Relaxed structures: P63mc BeO(10-10) on P63mc MgTe(10-10)

6 cells of BeO(10-10) on 2 of MgTe(10-10), with [1-21-1] along [1-21-3]; the film is strained by +1.1% and −4.9% in the plane and +1.0% along its normal. The learned potential PET-MAD placed the film on the substrate, for up to three pairs of terminations. DFT then relaxed up to 6 Å on each side of the interface, with the rest of the substrate held and the rest of the film rigid, and the same atoms of each slab alone.

The interface (84 Be, 20 Mg, 84 O and 20 Te atoms), relaxed in r2SCAN+rVV10:
208
Lattice="4.5544 7.4361 0 -4.5544 7.4361 0 0 0 48" pbc="T T F"
Te -0.002 4.424 7.12
Te -0.002 11.861 7.12
Mg 0.001 6.939 7.98
Mg 0.001 14.375 7.98
Mg -2.278 3.749 8.543
Mg 2.276 3.749 8.543
Te -2.275 8.317 8.677
Te 2.28 8.317 8.677
Te -2.277 4.636 11.247
Te 2.277 4.636 11.247
Mg -2.279 7.42 11.339
Mg 2.276 7.42 11.339
Te 0 0.947 12.592
Mg 0 3.738 12.592
Te 0 8.383 12.592
Mg 0 11.174 12.592
Mg 0 0.02 15.222
Te 0 4.665 15.222
Mg 0 7.456 15.222
Te 0 12.101 15.222
Mg -2.277 3.738 16.537
Mg 2.277 3.738 16.537
Te -2.277 8.383 16.537
Te 2.277 8.383 16.537
Te -2.277 4.665 19.166
Te 2.277 4.665 19.166
Mg -2.277 7.456 19.166
Mg 2.277 7.456 19.166
Te 0.01 8.467 20.288
Mg 0.021 3.605 20.431
Te -0.027 0.868 20.568
Mg -0.006 11.297 20.568
Mg 0.547 7.096 22.667
Te -0.419 12.642 23.105
Te 0.407 4.342 23.201
Mg -0.271 0.678 23.634
Te -2.01 7.729 23.597
Te 1.816 9.363 23.669
Mg -2.319 4.811 23.928
Mg -1.497 10.402 24.354
O -0.142 0.801 25.913
O -2.438 4.543 25.96
O -2.42 9.558 26.045
O -0.21 10.711 26.019
Be 0.613 4.512 26.135
O -0.183 5.788 26.098
O 2.124 7.004 26.059
Be -1.634 8.158 26.055
Be 0.702 9.408 26.055
Be -1.657 3.206 26.172
Be 2.911 5.747 26.211
Be -3.893 6.973 26.24
Be 0.704 1.929 26.698
Be 0.696 6.89 26.724
Be 2.972 8.113 26.72
Be 0.681 11.814 26.715
O -0.192 3.299 26.756
O 2.095 4.546 26.781
Be -1.568 5.648 26.775
O -2.461 7.036 26.849
O -0.178 8.282 26.763
O -0.168 13.22 26.79
O 2.103 9.51 26.869
Be -1.572 10.587 26.869
O 3.26 7.655 28.343
O -3.598 8.9 28.329
O 0.958 11.378 28.334
Be -0.457 3.786 28.381
Be 1.808 5.047 28.388
O -1.325 5.162 28.359
O 0.964 6.423 28.37
Be -2.722 7.52 28.4
Be -0.439 8.735 28.358
Be 1.82 9.985 28.401
O -1.31 10.129 28.387
Be -0.45 13.707 28.404
Be -0.443 1.304 29.144
Be -2.726 5.017 29.149
Be -0.443 6.258 29.148
Be 1.837 7.502 29.145
O -1.313 2.698 29.176
O 0.958 3.936 29.159
O -3.593 6.417 29.176
O -1.312 7.657 29.17
O 0.96 8.894 29.176
Be -2.731 9.973 29.153
Be -0.438 11.219 29.159
O -1.319 12.611 29.164
O -0.178 0.838 30.702
Be -1.587 3.168 30.721
Be 0.69 4.407 30.721
O -2.455 4.556 30.702
Be 2.968 5.647 30.721
O -0.178 5.795 30.702
Be -3.864 6.886 30.721
O 2.1 7.035 30.702
Be -1.587 8.126 30.721
Be 0.691 9.365 30.721
O -2.455 9.513 30.702
O -0.178 10.753 30.702
Be 0.689 1.927 31.507
O -0.175 3.317 31.526
O 2.102 4.556 31.526
Be -1.588 5.646 31.507
Be 0.689 6.885 31.507
O -2.452 7.035 31.526
Be 2.966 8.124 31.507
O -0.175 8.274 31.526
O 2.102 9.514 31.526
Be -1.588 10.603 31.507
Be 0.689 11.842 31.507
O -0.175 13.232 31.526
Be -0.448 3.788 33.071
Be 1.829 5.027 33.071
O -1.316 5.176 33.053
O 0.961 6.415 33.053
Be -2.725 7.506 33.071
O 3.238 7.654 33.053
Be -0.448 8.745 33.071
O -3.593 8.894 33.053
Be 1.829 9.985 33.071
O -1.316 10.133 33.053
O 0.961 11.373 33.053
Be -0.448 13.703 33.071
Be -0.45 1.308 33.857
O -1.314 2.697 33.876
O 0.963 3.937 33.876
Be -2.727 5.026 33.857
Be -0.45 6.265 33.857
O -3.591 6.415 33.876
Be 1.828 7.505 33.857
O -1.314 7.655 33.876
O 0.963 8.894 33.876
Be -2.727 9.983 33.857
Be -0.45 11.223 33.857
O -1.314 12.612 33.876
O -0.178 0.838 35.403
Be -1.587 3.168 35.422
Be 0.69 4.407 35.422
O -2.455 4.556 35.403
Be 2.968 5.647 35.422
O -0.178 5.795 35.403
Be -3.864 6.886 35.422
O 2.1 7.035 35.403
Be -1.587 8.126 35.422
Be 0.691 9.365 35.422
O -2.455 9.513 35.403
O -0.178 10.753 35.403
Be 0.689 1.927 36.208
O -0.175 3.317 36.227
O 2.102 4.556 36.227
Be -1.588 5.646 36.208
Be 0.689 6.885 36.208
O -2.452 7.035 36.227
Be 2.966 8.124 36.208
O -0.175 8.274 36.227
O 2.102 9.514 36.227
Be -1.588 10.603 36.208
Be 0.689 11.842 36.208
O -0.175 13.232 36.227
Be -0.441 3.778 37.781
Be 1.837 5.018 37.781
O -1.316 5.171 37.752
O 0.962 6.41 37.752
Be -2.718 7.496 37.781
O 3.239 7.65 37.752
Be -0.441 8.736 37.781
O -3.593 8.889 37.752
Be 1.837 9.975 37.781
O -1.316 10.129 37.752
O 0.962 11.368 37.752
Be -0.441 13.693 37.781
Be -0.457 1.318 38.511
Be -2.734 5.036 38.511
Be -0.457 6.276 38.511
Be 1.82 7.515 38.511
Be -2.734 9.994 38.511
Be -0.457 11.233 38.511
O -1.31 2.694 38.566
O 0.967 3.934 38.566
O -3.588 6.412 38.566
O -1.31 7.652 38.566
O 0.967 8.891 38.566
O -1.311 12.609 38.566
O -0.183 0.829 40.122
O -2.46 4.547 40.122
O -0.183 5.786 40.122
O 2.094 7.025 40.122
O -2.46 9.504 40.122
O -0.183 10.743 40.122
Be -1.577 3.16 40.214
Be 0.7 4.399 40.214
Be 2.978 5.638 40.214
Be -3.854 6.878 40.214
Be -1.577 8.117 40.214
Be 0.7 9.357 40.214
Be 0.614 2.053 40.638
Be -1.663 5.771 40.638
Be 0.614 7.01 40.638
Be 2.891 8.249 40.638
Be -1.663 10.728 40.638
Be 0.614 11.967 40.638
O -0.167 3.299 40.891
O 2.111 4.539 40.891
O -2.444 7.017 40.891
O -0.167 8.257 40.891
O 2.111 9.496 40.891
O -0.167 13.214 40.891

The strained slab of P63mc BeO(10-10) alone (84 Be and 84 O atoms), relaxed in r2SCAN+rVV10:
168
Lattice="4.5544 7.4361 0 -4.5544 7.4361 0 0 0 28" pbc="T T F"
O -0.153 0.831 6.561
O -2.43 4.548 6.56
O -0.153 5.788 6.561
O 2.124 7.027 6.561
O -2.43 9.506 6.56
O -0.153 10.745 6.56
Be -1.651 3.302 6.802
Be 0.626 4.542 6.802
Be 2.904 5.781 6.802
Be -3.928 7.02 6.802
Be -1.651 8.26 6.802
Be 0.626 9.499 6.802
Be 0.712 1.932 7.231
Be -1.566 5.65 7.231
Be 0.712 6.889 7.231
Be 2.989 8.128 7.23
Be -1.565 10.607 7.23
Be 0.712 11.846 7.23
O -0.173 3.323 7.324
O 2.105 4.562 7.324
O -2.45 7.041 7.324
O -0.172 8.28 7.324
O 2.105 9.519 7.324
O -0.172 13.237 7.324
Be -0.444 3.804 8.942
Be 1.833 5.043 8.941
O -1.301 5.182 8.892
O 0.976 6.421 8.892
Be -2.722 7.522 8.941
O 3.253 7.661 8.892
Be -0.445 8.761 8.941
O -3.578 8.9 8.892
Be 1.832 10.001 8.941
O -1.301 10.14 8.892
O 0.976 11.38 8.892
Be -0.445 13.719 8.941
Be -0.429 1.305 9.678
O -1.305 2.703 9.706
O 0.973 3.942 9.706
Be -2.706 5.023 9.678
Be -0.429 6.262 9.677
O -3.582 6.421 9.706
Be 1.848 7.501 9.677
O -1.304 7.66 9.706
O 0.973 8.9 9.706
Be -2.707 9.98 9.677
Be -0.429 11.219 9.677
O -1.304 12.618 9.706
O -0.165 0.845 11.238
O -2.442 4.563 11.238
O -0.165 5.802 11.238
O 2.112 7.042 11.238
O -2.442 9.52 11.238
O -0.165 10.76 11.238
Be -1.574 3.175 11.257
Be 0.703 4.414 11.257
Be 2.98 5.654 11.257
Be -3.851 6.893 11.257
Be -1.574 8.133 11.257
Be 0.703 9.372 11.257
Be 0.702 1.934 12.043
Be -1.575 5.653 12.043
Be 0.702 6.892 12.043
Be 2.979 8.131 12.043
Be -1.575 10.61 12.043
Be 0.702 11.849 12.043
O -0.163 3.324 12.062
O 2.115 4.563 12.062
O -2.44 7.042 12.062
O -0.163 8.281 12.062
O 2.115 9.521 12.062
O -0.163 13.239 12.062
Be -0.435 3.795 13.607
Be 1.842 5.034 13.607
O -1.304 5.183 13.588
O 0.974 6.422 13.588
Be -2.713 7.513 13.607
O 3.251 7.661 13.588
Be -0.435 8.752 13.607
O -3.581 8.901 13.588
Be 1.842 9.992 13.607
O -1.304 10.14 13.588
O 0.974 11.38 13.588
Be -0.435 13.71 13.607
Be -0.437 1.315 14.393
O -1.301 2.704 14.412
O 0.976 3.944 14.412
Be -2.714 5.033 14.393
Be -0.437 6.272 14.393
O -3.578 6.422 14.412
Be 1.84 7.511 14.393
O -1.301 7.662 14.412
O 0.976 8.901 14.412
Be -2.714 9.99 14.393
Be -0.437 11.23 14.393
O -1.301 12.619 14.412
O -0.165 0.845 15.939
O -2.442 4.563 15.939
O -0.165 5.802 15.939
O 2.112 7.042 15.939
O -2.442 9.52 15.939
O -0.165 10.76 15.939
Be -1.574 3.175 15.958
Be 0.703 4.414 15.958
Be 2.98 5.654 15.958
Be -3.851 6.893 15.958
Be -1.574 8.133 15.958
Be 0.703 9.372 15.958
Be 0.702 1.934 16.744
Be -1.575 5.653 16.744
Be 0.702 6.892 16.744
Be 2.979 8.131 16.744
Be -1.575 10.61 16.744
Be 0.702 11.849 16.744
O -0.163 3.324 16.763
O 2.115 4.563 16.763
O -2.44 7.042 16.763
O -0.163 8.281 16.763
O 2.115 9.521 16.763
O -0.163 13.239 16.763
Be -0.428 3.785 18.317
Be 1.849 5.024 18.317
O -1.303 5.178 18.288
O 0.974 6.418 18.288
Be -2.705 7.503 18.317
O 3.251 7.657 18.288
Be -0.428 8.743 18.317
O -3.58 8.896 18.288
Be 1.849 9.982 18.317
O -1.303 10.136 18.288
O 0.974 11.375 18.288
Be -0.428 13.7 18.317
Be -0.445 1.325 19.046
Be -2.722 5.043 19.046
Be -0.445 6.282 19.046
Be 1.833 7.522 19.046
Be -2.722 10.001 19.046
Be -0.445 11.24 19.046
O -1.298 2.701 19.102
O 0.979 3.941 19.102
O -3.575 6.419 19.102
O -1.298 7.659 19.102
O 0.979 8.898 19.102
O -1.298 12.616 19.102
O -0.171 0.836 20.658
O -2.448 4.554 20.658
O -0.171 5.793 20.658
O 2.107 7.032 20.658
O -2.448 9.511 20.658
O -0.17 10.75 20.658
Be -1.564 3.167 20.75
Be 0.713 4.406 20.75
Be 2.99 5.645 20.75
Be -3.841 6.885 20.75
Be -1.564 8.124 20.75
Be 0.713 9.364 20.75
Be 0.626 2.059 21.174
Be -1.651 5.778 21.174
Be 0.626 7.017 21.174
Be 2.904 8.256 21.174
Be -1.651 10.735 21.174
Be 0.626 11.974 21.174
O -0.154 3.306 21.427
O 2.123 4.546 21.427
O -2.431 7.024 21.427
O -0.154 8.264 21.427
O 2.123 9.503 21.427
O -0.154 13.221 21.427
